Relaxed surfaces of Bi2TiZnO6 (I4mm)

Miller indices refer to the conventional cell with roughly a = 5.4 Å, c = 9.4 Å. A slab's termination, or an adsorbate's site, needn't be the most stable one. Unless it was free, the lattice is the bulk crystal's, which may come from another functional.

A (110) slab (6 Bi, 18 O, 3 Ti and 3 Zn atoms), relaxed in r2SCAN+rVV10 with the first 14 atoms held:
30
Lattice="6.0184 0 0 -1.3882 5.8561 0 0 0 25.8982" pbc="T T F"
O 4.922 0.867 11.083
Bi 1.111 1.5 11.083
O 1.218 3.795 11.082
Bi 3.427 4.429 11.083
Ti 4.494 1.205 12.949
O 0.06 2.33 12.949
O 3.109 2.301 12.949
Zn 0.549 4.324 12.949
O 2.377 5.26 12.949
O -0.923 5.489 12.949
O 4.922 0.867 14.815
Bi 1.111 1.5 14.815
O 1.218 3.795 14.816
Bi 3.427 4.429 14.815
O 1.18 4.012 7.348
Bi 3.263 4.195 7.633
O 3.054 2.724 9.08
Ti 0.63 4.013 9.102
O 0.099 2.226 9.223
O -0.882 4.923 9.231
O 2.373 5.357 9.194
Zn 4.364 1.382 9.284
Zn 4.364 1.382 16.614
O 0.099 2.226 16.675
O -0.882 4.923 16.668
O 2.373 5.357 16.704
O 3.054 2.724 16.818
Ti 0.63 4.013 16.796
Bi 3.263 4.195 18.265
O 1.18 4.012 18.551
